Relaxed structures from a DFT study of an O vacancy near the interface of amorphous Al2O3 on amorphous In3GaZn2O8

They can include metastable forms and reference structures, such as a clean host or a free molecule. Learned potentials proposed many of the starting structures, and made any amorphous part.

A periodic cell (Al52Ga10In30O157Zn20, charge +2), relaxed in r2SCAN:
269
Lattice="11 0 0 0 11 0 0 0 26.1985" pbc="T T T"
O 7.467 9.421 0.202
O 0.296 10.056 0.211
In 8.259 3.536 0.407
O 5.444 7.106 0.581
Zn 3.58 0.305 0.736
In 2.502 3.674 0.65
Zn 6.879 0.226 0.771
O 9.17 5.244 0.988
Ga 5.653 5.193 1.135
In 3.358 7.405 1.105
In 9.402 9.135 1.102
O 1.208 7.756 1.196
O 5.9 3.201 1.251
O 3.776 5.175 1.412
In 0.07 5.982 1.467
O 9.133 2.24 1.709
Zn 0.006 2.339 1.709
O 3.24 9.63 1.682
O 3.226 1.988 1.882
Zn 1.301 9.728 1.993
O 0.981 3.943 2.279
O 5.812 0.084 2.366
O 9.386 7.506 2.406
O 8.816 10.533 2.55
O 0.816 0.724 2.622
O 6.506 5.685 2.739
Zn 8.441 5.722 2.75
In 5.237 2.048 2.861
O 3.853 7.23 3.141
Ga 2.295 1.502 3.484
Zn 8.799 2.715 3.54
Zn 4.037 5.181 3.451
In 4.242 9.42 3.541
Ga 10.238 0.017 3.637
O 0.517 6.471 3.613
O 0.204 9.396 3.649
O 7.096 1.937 3.94
O 9.394 4.489 4.016
Ga 10.158 7.712 4.125
O 6.124 8.898 4.147
In 7.224 10.681 4.141
O 3.624 0.404 4.214
O 4.672 3.536 4.207
In 0.605 4.389 4.343
Zn 2.251 7.109 4.322
O 10.007 1.535 4.599
In 6.405 6.882 4.604
O 2.594 5.276 4.849
O 1.756 2.548 4.893
O 8.519 7.128 5.019
O 2.922 8.724 5.196
Zn 1.145 9.46 5.403
O 8.912 10.179 5.477
In 6.293 2.88 5.64
O 6.835 4.99 5.679
O 10.836 8.058 5.902
O 6.357 0.448 5.988
Zn 4.318 0.472 6.042
In 8.938 4.977 6.088
In 3.128 3.882 6.215
O 5.097 6.896 6.247
O 0.079 4.822 6.319
In 9.144 1.05 6.482
Zn 1.17 1.576 6.552
O 4.5 2.347 6.601
O 8.104 2.946 6.754
In 8.898 8.411 6.857
O 1.157 10.645 6.869
Zn 0.373 6.541 7.097
In 3.863 8.243 7.123
Zn 5.846 5.474 7.324
O 10.595 2.009 7.512
O 4.287 10.28 7.597
O 2.114 2.826 7.748
O 9.352 6.416 7.666
O 1.777 7.748 7.867
O 7.153 8.716 7.937
In 6.426 10.741 8.014
O 4.163 4.693 8.068
Ga 0.928 9.461 8.234
O 8.362 0.526 8.384
In 3.994 2.519 8.7
O 10.168 9.134 8.782
O 5.95 1.698 8.912
In 7.777 2.771 8.865
O 6.821 4.822 8.912
In 0.365 3.018 9.113
O 4.374 8.002 9.223
Zn 8.633 5.592 9.271
O 9.433 3.848 9.736
Zn 2.266 7.49 9.826
In 6.558 8.125 9.874
O 1.813 9.629 9.851
In 3.953 10.082 9.866
O 3.261 1.047 9.984
In 4.796 5.201 10.048
In 9.262 0.078 10.195
O 6.083 10.168 10.179
Ga 10.148 8.046 10.344
O 10.861 1.331 10.379
O 1.803 3.746 10.411
O 8.493 7.198 10.417
O 0.515 6.891 10.623
Zn 1.503 0.431 10.659
O 4.615 3.241 10.713
Zn 5.948 1.635 10.913
O 7.953 1.682 10.887
O 3.192 6.308 11.066
O 6.01 6.478 11.15
O 9.86 9.51 11.524
Ga 2.985 2.769 11.566
In 9.221 2.97 11.888
In 1.406 5.315 11.868
O 3.754 9.516 11.997
Zn 7.862 6.414 12.164
O 2.115 1.296 12.313
In 4.495 7.458 12.305
O 10.809 4.043 12.499
O 5.33 1.201 12.671
O 7.977 4.568 12.681
O 6.264 8.537 12.699
O 2.892 4.095 12.846
Zn 5.55 10.318 12.752
O 10.024 1.399 13.291
Ga 9.95 8.959 13.303
O 8.732 7.56 13.524
Ga 0.845 1.441 13.589
In 2.482 9.474 13.635
O 0.652 8.375 13.734
O 3.413 7.545 14.019
O 0.953 5.654 14.081
Ga 5.906 2.003 14.187
Al 10.983 4.225 14.226
O 5.636 3.857 14.272
Al 7.428 4.206 14.304
Zn 3.81 4.486 14.38
O 7.711 2.426 14.467
In 7.168 8.535 14.583
O 1.323 10.947 14.561
O 6.36 10.469 14.669
O 0.948 2.857 14.753
O 9.433 9.927 14.825
Al 0.79 7.104 14.97
In 9.177 1.087 15.203
O 9.561 4.439 15.29
O 7.31 5.678 15.394
O 3.099 9.413 15.735
O 5.271 1.577 15.922
O 4.07 5.798 15.909
O 10.245 7.27 15.875
Al 3.662 7.664 15.854
Al 8.99 6.013 16.01
O 5.649 7.711 15.954
Al 1.835 10.54 16.241
Al 6.16 0.071 16.288
O 3.034 3.556 16.259
O 1.951 6.929 16.262
Al 9.799 8.97 16.309
Al 5.78 5.894 16.413
Al 1.265 2.646 16.506
O 8.114 8.46 16.637
O 10.423 2.05 16.739
Al 2.412 5.227 16.702
O 7.852 0.408 16.774
O 2.107 1.147 16.863
Al 4.586 2.921 16.892
O 0.703 4.338 17.039
O 0.323 9.731 16.953
O 5.756 4.232 17.236
Al 9.796 3.667 17.25
O 5.527 9.879 17.442
Al 6.563 8.296 17.496
O 8.915 5.261 17.626
O 8.059 2.953 17.771
O 3.897 7.77 17.904
O 6.628 6.463 18.002
Al 7.288 4.521 18.116
Al 7.965 1.297 18.282
O 2.634 10.301 18.277
O 4.238 2.106 18.392
Al 4.108 9.42 18.376
O 2.572 5.316 18.472
Al 2.6 1.185 18.667
Al 0.873 9.649 18.681
O 1.459 2.591 18.791
Al 1.074 4.391 19.008
Al 2.755 6.973 18.983
O 6.504 0.697 19.127
O 10.22 3.538 19.113
O 1.409 8.063 19.258
O 6.873 8.62 19.253
O 10.197 9.09 19.305
O 9.298 0.887 19.379
Al 10.871 1.879 19.449
O 0.061 5.811 19.397
O 0.769 0.233 19.556
Al 7.261 6.894 19.728
Al 5.111 1.67 19.875
O 7.519 4.839 19.875
Al 9.461 5.091 19.897
Al 10.736 7.455 19.95
O 8.975 6.879 20.136
Al 6.404 10.136 20.147
O 4.595 9.425 20.217
Al 9.435 10.334 20.255
O 3.439 1.005 20.353
O 3.49 6.756 20.579
O 6.015 2.932 20.83
O 1.732 4.347 20.925
O 5.991 6.512 20.951
O 7.915 10.155 21.087
O 0.352 1.936 21.231
Al 6.196 4.731 21.271
Al 0.866 0.255 21.427
O 5.647 0.466 21.375
Al 3.865 10.655 21.436
Al 4.807 7.814 21.466
O 9.87 4.662 21.589
Al 2.993 5.397 21.551
O 2.133 10.018 21.555
O 0.429 7.309 21.666
O 10.396 10.342 21.729
Al 6.629 1.832 22.097
Al 1.299 3.079 22.079
O 4.417 4.479 22.103
Al 1.663 8.461 22.335
O 6.008 8.785 22.37
Al 0.199 5.658 22.539
O 8.223 2.33 22.669
O 3.41 8.133 22.669
Al 7.48 9.579 22.704
O 7.181 4.828 22.838
O 2.709 2.377 22.967
Al 8.88 4.149 22.976
O 2.134 5.92 23.049
O 3.971 10.932 23.268
O 0.902 0.456 23.419
Al 4.108 3.351 23.448
O 0.523 3.946 23.355
O 5.542 2.235 23.546
O 8.932 8.889 23.468
Al 10.37 10.04 23.458
O 7.112 0.118 23.614
O 9.836 5.884 23.724
Al 2.558 0.799 23.836
O 0.705 8.865 23.857
Al 3.311 6.931 23.974
Al 5.433 0.467 24.078
O 4.859 6.239 24.091
Al 6.449 5.669 24.228
Al 8.471 1.5 24.262
Al 9.198 7.354 24.367
O 9.766 0.333 24.613
O 9.292 3.372 24.641
O 7.494 7.009 24.828
Al 0.028 3.799 25.014
O 3.995 3.355 25.234
O 2.602 7.734 25.341
Al 0.477 0.597 25.391
O 2.298 0.554 25.516
O 6.494 4.518 25.586
Al 0.894 8.38 25.647
O 7.373 1.829 25.652
Al 5.648 2.687 25.724
O 5.133 0.799 25.783
O 10.151 7.787 25.768
O 0.444 2.306 25.924
O 0.981 4.935 25.972
Al 6.708 7.944 26.058

A periodic cell (Al52Ga10In30O157Zn20, charge +2), relaxed in r2SCAN:
269
Lattice="11 0 0 0 11 0 0 0 26.1985" pbc="T T T"
O 7.462 9.378 0.232
O 0.314 10.042 0.173
In 8.271 3.502 0.422
O 5.357 7.052 0.448
Zn 3.589 0.284 0.732
In 2.497 3.623 0.664
Zn 6.881 0.205 0.767
O 9.169 5.234 0.966
Ga 5.629 5.144 1.137
In 3.311 7.367 1.095
In 9.414 9.117 1.105
O 1.165 7.738 1.172
O 5.913 3.168 1.277
O 3.759 5.143 1.434
In 0.076 5.928 1.462
O 9.138 2.215 1.728
Zn 0.011 2.27 1.685
O 3.231 9.597 1.658
O 3.228 1.954 1.909
Zn 1.291 9.735 1.967
O 0.965 3.901 2.27
O 5.809 0.058 2.365
O 9.386 7.484 2.4
O 0.813 0.688 2.638
O 8.821 10.512 2.552
O 6.505 5.731 2.691
Zn 8.441 5.706 2.731
In 5.23 2.019 2.878
O 3.841 7.217 3.122
Ga 2.291 1.467 3.497
Zn 4.027 5.165 3.455
In 4.238 9.397 3.523
Zn 8.804 2.694 3.551
O 0.523 6.439 3.598
O 0.208 9.364 3.638
Ga 10.225 10.977 3.676
O 7.097 1.915 3.947
O 9.388 4.479 4.006
Ga 10.166 7.685 4.112
O 6.122 8.88 4.137
In 7.221 10.661 4.137
O 3.63 0.375 4.22
O 4.686 3.53 4.215
In 0.603 4.358 4.336
Zn 2.248 7.089 4.32
O 10.02 1.524 4.606
In 6.414 6.87 4.6
O 2.589 5.257 4.848
O 1.764 2.528 4.897
O 8.524 7.119 5.017
O 2.928 8.701 5.189
Zn 1.153 9.438 5.393
O 8.936 10.175 5.455
In 6.298 2.867 5.643
O 6.84 4.98 5.668
O 10.846 8.033 5.89
O 6.371 0.427 5.992
Zn 4.327 0.451 6.043
In 8.941 4.971 6.081
In 3.136 3.864 6.21
O 5.098 6.879 6.237
O 0.079 4.806 6.31
In 9.146 1.044 6.485
Zn 1.174 1.562 6.558
O 4.507 2.327 6.601
O 8.108 2.941 6.756
In 8.912 8.399 6.851
O 1.16 10.629 6.855
Zn 0.381 6.522 7.093
In 3.867 8.227 7.118
Zn 5.851 5.465 7.317
O 10.601 1.995 7.519
O 4.291 10.263 7.595
O 2.118 2.818 7.748
O 9.361 6.403 7.662
O 1.782 7.734 7.863
O 7.163 8.706 7.922
In 6.432 10.732 8.018
O 4.169 4.684 8.062
Ga 0.933 9.45 8.226
O 8.367 0.52 8.387
In 3.998 2.513 8.7
O 10.174 9.119 8.766
O 5.955 1.695 8.914
In 7.779 2.771 8.867
O 6.824 4.824 8.909
In 0.369 3.014 9.114
O 4.38 7.986 9.215
Zn 8.639 5.589 9.27
O 9.437 3.846 9.738
Zn 2.262 7.486 9.824
O 1.816 9.623 9.843
In 6.562 8.115 9.86
In 3.958 10.073 9.859
O 3.269 1.039 9.982
In 4.792 5.209 10.043
In 9.262 0.089 10.204
O 6.087 10.156 10.166
Ga 10.148 8.046 10.337
O 10.871 1.327 10.379
O 1.801 3.752 10.412
O 8.493 7.197 10.411
O 0.512 6.891 10.623
Zn 1.513 0.427 10.658
O 4.612 3.248 10.709
Zn 5.946 1.647 10.915
O 7.952 1.691 10.888
O 3.19 6.312 11.068
O 6.007 6.483 11.151
O 9.859 9.512 11.514
Ga 2.984 2.777 11.569
In 9.217 2.984 11.894
In 1.403 5.321 11.874
O 3.748 9.526 11.992
Zn 7.858 6.423 12.163
O 2.113 1.304 12.312
In 4.492 7.469 12.305
O 10.806 4.056 12.509
O 5.321 1.216 12.67
O 7.974 4.579 12.678
O 6.255 8.555 12.698
O 2.889 4.102 12.848
Zn 5.536 10.333 12.759
O 10.018 1.41 13.281
Ga 9.946 8.967 13.297
O 8.724 7.573 13.517
Ga 0.839 1.458 13.586
In 2.47 9.488 13.626
O 0.645 8.38 13.727
O 3.401 7.561 14.013
O 0.957 5.661 14.096
Ga 5.903 2.023 14.183
Al 10.98 4.237 14.238
O 5.636 3.877 14.265
Al 7.431 4.223 14.305
Zn 3.809 4.497 14.381
O 7.708 2.44 14.462
O 1.298 10.953 14.55
In 7.166 8.558 14.576
O 6.362 10.495 14.667
O 0.939 2.864 14.761
O 9.424 9.94 14.815
Al 0.784 7.119 14.972
In 9.172 1.1 15.197
O 9.543 4.457 15.284
O 7.302 5.697 15.392
O 3.08 9.432 15.725
Al 3.653 7.687 15.848
O 5.27 1.601 15.92
O 4.057 5.819 15.9
O 10.237 7.29 15.873
O 5.636 7.735 15.936
Al 8.981 6.034 16.01
Al 1.815 10.556 16.23
Al 6.161 0.098 16.287
O 3.025 3.572 16.259
O 1.942 6.952 16.27
Al 9.788 8.992 16.306
Al 5.768 5.918 16.402
Al 1.253 2.655 16.523
O 8.103 8.48 16.627
O 10.405 2.064 16.73
Al 2.398 5.24 16.691
O 7.854 0.428 16.777
O 2.107 1.154 16.851
Al 4.575 2.937 16.891
O 0.686 4.36 17.024
O 0.303 9.762 16.958
Al 9.783 3.679 17.248
O 5.74 4.255 17.228
O 5.515 9.906 17.43
Al 6.547 8.321 17.48
O 8.906 5.28 17.626
O 8.047 2.977 17.769
O 3.888 7.806 17.885
O 6.612 6.494 17.985
Al 7.271 4.544 18.102
Al 7.969 1.321 18.285
O 2.626 10.325 18.29
O 4.229 2.121 18.391
Al 4.102 9.45 18.375
O 2.555 5.338 18.463
Al 2.591 1.201 18.666
O 1.44 2.603 18.745
Al 0.853 9.688 18.692
Al 2.717 7.013 18.931
Al 1.047 4.41 18.996
O 6.495 0.722 19.114
O 10.215 3.558 19.105
O 1.375 8.089 19.227
O 6.858 8.654 19.233
O 10.183 9.131 19.329
O 9.291 0.92 19.403
O 0.043 5.845 19.378
Al 10.876 1.9 19.477
O 0.769 0.252 19.591
Al 7.249 6.932 19.712
Al 5.108 1.706 19.877
O 7.494 4.891 19.852
Al 9.44 5.129 19.861
Al 10.725 7.487 19.947
O 8.962 6.918 20.118
Al 6.406 10.178 20.119
O 4.598 9.466 20.225
Al 9.437 10.373 20.289
O 3.425 1.05 20.367
O 3.445 6.828 20.536
O 6.054 2.957 20.787
O 1.684 4.348 20.859
O 5.979 6.568 20.939
O 7.899 10.148 21.092
O 0.391 1.965 21.232
Al 6.166 4.766 21.222
O 5.653 0.513 21.381
Al 2.969 5.397 21.421
Al 4.773 7.848 21.431
Al 0.898 0.279 21.494
Al 3.867 10.713 21.45
O 9.816 4.699 21.553
O 2.162 9.994 21.565
O 0.43 7.325 21.676
O 10.402 10.378 21.766
O 4.415 4.506 21.907
Al 6.607 1.914 22.107
Al 1.324 3.119 22.09
Al 1.692 8.461 22.359
O 5.935 8.794 22.422
Al 0.148 5.653 22.502
O 8.226 2.341 22.661
O 3.424 8.008 22.738
Al 7.413 9.595 22.7
O 7.139 4.826 22.826
O 2.769 2.618 23.038
Al 8.871 4.154 22.964
O 2.101 5.799 22.973
O 3.959 0.048 23.261
O 0.412 3.935 23.318
O 1.021 0.596 23.391
O 8.854 8.846 23.443
Al 4.156 3.68 23.539
Al 10.28 9.95 23.45
O 7.103 0.135 23.618
O 5.55 2.346 23.583
O 9.776 5.876 23.701
Al 2.638 1.033 23.879
O 0.699 8.904 23.852
Al 3.245 6.734 23.968
Al 5.434 0.538 24.063
O 4.639 5.656 24.12
Al 8.481 1.496 24.249
Al 6.393 5.583 24.25
Al 9.107 7.319 24.355
O 9.791 0.307 24.545
O 9.261 3.362 24.648
O 7.374 6.993 24.785
Al 0.007 3.761 25
Al 0.516 0.572 25.307
O 3.982 3.279 25.325
O 2.541 7.585 25.31
O 2.326 0.609 25.526
O 6.516 4.481 25.625
Al 0.862 8.348 25.623
O 7.395 1.789 25.669
Al 5.651 2.648 25.746
O 10.097 7.796 25.718
O 5.152 0.776 25.785
O 0.403 2.264 25.901
O 0.979 4.887 25.955
Al 6.68 7.921 26.085

A periodic cell (Al52Ga10In30O157Zn20, charge +2), relaxed in r2SCAN:
269
Lattice="11 0 0 0 11 0 0 0 26.1985" pbc="T T T"
O 0.304 10.054 0.185
In 8.265 3.483 0.446
In 2.52 3.728 0.674
O 5.544 7.125 0.748
Zn 6.776 0.046 0.778
Zn 3.576 0.326 0.794
O 9.206 5.164 1.016
In 9.243 9.028 0.959
O 1.321 7.722 1.13
O 6.009 3.255 1.243
Ga 5.696 5.247 1.174
In 3.458 7.471 1.159
O 3.812 5.205 1.431
In 0.078 6.035 1.448
O 9.178 2.194 1.747
Zn 0.031 2.444 1.69
O 3.231 9.669 1.762
O 3.261 2.037 1.907
Zn 1.283 9.691 1.965
O 1.018 4 2.287
O 9.423 7.479 2.348
O 5.771 0.091 2.409
O 8.746 10.463 2.422
O 0.833 0.774 2.535
In 5.277 2.094 2.833
O 6.531 5.625 2.817
Zn 8.454 5.722 2.755
O 3.88 7.242 3.208
Ga 10.222 0.076 3.38
Ga 2.289 1.534 3.479
Zn 4.037 5.189 3.47
Zn 8.807 2.719 3.565
O 0.521 6.518 3.608
O 0.154 9.442 3.603
In 4.22 9.456 3.614
O 7.102 1.938 3.94
O 9.412 4.481 4.03
Ga 10.137 7.747 4.099
O 4.674 3.536 4.199
O 6.101 8.916 4.2
In 7.203 10.69 4.167
O 3.549 0.411 4.263
In 0.606 4.438 4.343
Zn 2.247 7.133 4.343
O 9.959 1.429 4.547
In 6.377 6.885 4.604
O 1.715 2.577 4.88
O 2.59 5.296 4.862
O 8.507 7.122 4.97
O 2.868 8.754 5.224
Zn 1.083 9.517 5.364
In 6.271 2.885 5.638
O 8.777 10.136 5.553
O 6.82 5 5.71
O 10.802 8.091 5.883
O 6.288 0.485 5.987
Zn 4.265 0.515 6.067
In 8.927 4.964 6.089
In 3.082 3.915 6.247
O 0.078 4.848 6.328
O 5.071 6.91 6.261
In 9.147 1.01 6.465
Zn 1.15 1.586 6.524
O 4.469 2.394 6.609
O 8.095 2.925 6.727
In 8.841 8.396 6.844
O 1.093 10.664 6.863
Zn 0.347 6.577 7.078
In 3.836 8.262 7.131
Zn 5.812 5.483 7.334
O 10.566 2.053 7.455
O 4.254 10.303 7.615
O 9.315 6.423 7.653
O 2.089 2.815 7.75
O 1.749 7.761 7.865
O 7.111 8.719 7.96
In 6.404 10.747 8
O 4.122 4.718 8.091
Ga 0.892 9.466 8.218
O 8.341 0.536 8.38
In 3.977 2.536 8.702
In 7.759 2.759 8.837
O 10.137 9.139 8.783
O 5.926 1.697 8.908
O 6.789 4.814 8.919
In 0.336 3.02 9.085
O 4.337 8.026 9.237
Zn 8.595 5.594 9.259
O 9.405 3.849 9.711
Zn 2.252 7.509 9.822
O 1.788 9.647 9.832
In 6.526 8.137 9.889
In 3.927 10.108 9.87
O 3.231 1.079 10.002
In 4.783 5.203 10.066
In 9.228 0.065 10.189
O 6.057 10.183 10.204
Ga 10.126 8.04 10.332
O 10.821 1.336 10.351
O 1.776 3.725 10.399
O 8.469 7.194 10.416
Zn 1.458 0.429 10.636
O 0.502 6.9 10.612
O 4.604 3.243 10.714
Zn 5.934 1.659 10.915
O 7.929 1.678 10.882
O 3.175 6.317 11.068
O 5.985 6.491 11.166
Ga 2.963 2.732 11.543
O 9.836 9.501 11.521
In 1.399 5.308 11.834
In 9.203 2.974 11.852
O 3.727 9.534 12.001
Zn 7.845 6.409 12.16
O 2.081 1.256 12.303
In 4.46 7.48 12.309
O 10.759 4.089 12.459
O 5.301 1.206 12.674
O 7.95 4.56 12.672
O 6.243 8.55 12.705
Zn 5.553 10.331 12.7
O 2.877 4.076 12.813
O 9.996 1.396 13.266
Ga 9.94 8.942 13.293
O 8.716 7.548 13.53
Ga 0.807 1.429 13.564
In 2.482 9.536 13.665
O 0.654 8.42 13.751
O 0.944 5.681 14.039
O 3.395 7.595 14.031
Ga 5.888 1.974 14.204
Al 10.963 4.261 14.178
O 5.612 3.831 14.254
Al 7.383 4.193 14.281
Zn 3.793 4.43 14.358
O 7.689 2.423 14.482
O 1.339 0.009 14.625
O 0.975 2.903 14.647
In 7.161 8.56 14.574
O 6.396 10.517 14.656
O 9.422 9.917 14.815
Al 0.805 7.118 14.954
In 9.141 1.06 15.177
O 9.583 4.457 15.297
O 7.3 5.641 15.4
O 3.093 9.442 15.77
O 4.072 5.798 15.877
O 10.259 7.268 15.871
Al 3.659 7.68 15.854
O 5.652 7.709 15.944
O 5.261 1.566 15.957
Al 8.981 6.027 16.004
O 3.05 3.534 16.232
Al 6.181 0.074 16.293
O 1.958 6.92 16.251
Al 9.806 8.969 16.301
Al 1.832 10.573 16.311
Al 1.253 2.65 16.368
Al 5.771 5.889 16.402
O 10.425 2.071 16.605
O 8.125 8.427 16.623
Al 2.462 5.228 16.675
O 7.866 0.385 16.802
O 2.022 1.201 16.967
Al 4.561 2.881 16.952
O 0.749 4.308 16.999
O 0.302 9.746 16.979
Al 9.741 3.624 17.173
O 5.713 4.224 17.251
O 5.54 9.871 17.411
Al 6.571 8.304 17.489
O 8.906 5.241 17.619
O 8.033 2.929 17.721
O 3.899 7.774 17.898
O 6.631 6.455 17.987
Al 7.264 4.494 18.087
Al 7.951 1.286 18.312
Al 4.105 9.446 18.329
O 2.608 10.304 18.261
O 4.201 2.065 18.461
O 2.577 5.317 18.459
Al 0.872 9.654 18.707
Al 2.542 1.196 18.77
Al 1.036 4.406 18.847
O 1.514 2.676 19.032
O 10.214 3.524 19.017
Al 2.757 6.973 18.979
O 6.502 0.696 19.183
O 1.384 8.03 19.2
O 6.906 8.619 19.248
O 9.351 0.956 19.359
O 0.061 5.774 19.391
O 10.214 9.11 19.359
O 0.793 0.274 19.584
Al 10.9 1.942 19.551
Al 7.282 6.896 19.685
O 7.513 4.771 19.847
Al 9.438 5.046 19.808
Al 10.742 7.442 19.925
Al 5.059 1.587 19.952
O 8.985 6.832 20.099
O 4.594 9.439 20.127
Al 6.438 10.084 20.275
Al 9.519 10.426 20.26
O 3.388 0.903 20.45
O 3.483 6.845 20.603
O 5.871 2.954 20.917
O 5.982 6.472 20.868
O 8.01 10.35 21.079
Al 6.229 4.725 21.245
Al 4.914 7.894 21.24
O 0.409 1.969 21.326
O 1.698 4.636 21.269
O 5.622 0.453 21.423
Al 0.942 0.257 21.472
O 9.823 4.522 21.498
O 2.064 9.884 21.545
Al 3.813 10.472 21.535
O 0.437 7.232 21.625
Al 3.049 5.622 21.778
O 10.428 10.418 21.757
O 6.264 8.854 21.947
Al 6.597 1.818 22.12
Al 1.359 3.137 22.151
Al 0.108 5.551 22.31
O 4.454 4.705 22.416
Al 1.744 8.267 22.372
O 3.767 8.518 22.535
O 8.189 2.346 22.664
Al 7.619 9.649 22.652
O 7.192 4.878 22.791
O 2.749 2.409 23.005
Al 8.861 4.15 22.953
O 2.443 6.568 23.158
O 0.613 4.074 23.405
O 3.98 10.965 23.353
O 0.976 0.429 23.454
Al 4.135 3.355 23.522
O 9.007 8.893 23.461
Al 10.468 10.05 23.464
O 7.114 0.104 23.621
O 5.553 2.247 23.599
O 9.818 5.866 23.559
O 0.763 8.818 23.843
Al 2.593 0.85 23.918
Al 3.694 7.537 24.01
Al 5.458 0.487 24.136
Al 6.567 5.734 24.201
Al 8.499 1.526 24.255
O 5.357 7.072 24.333
Al 9.314 7.331 24.328
O 9.799 0.359 24.594
O 9.304 3.405 24.608
O 7.718 6.884 24.92
Al 0.021 3.871 25.027
O 3.989 3.36 25.286
Al 0.477 0.632 25.436
O 2.863 8.164 25.392
O 6.382 4.554 25.493
O 2.297 0.65 25.594
O 7.386 1.863 25.619
Al 0.999 8.439 25.636
Al 5.683 2.728 25.722
O 10.261 7.747 25.745
Al 6.48 7.86 25.712
O 5.153 0.82 25.839
O 0.412 2.359 25.909
O 0.998 4.983 25.986
O 7.307 9.331 26.192
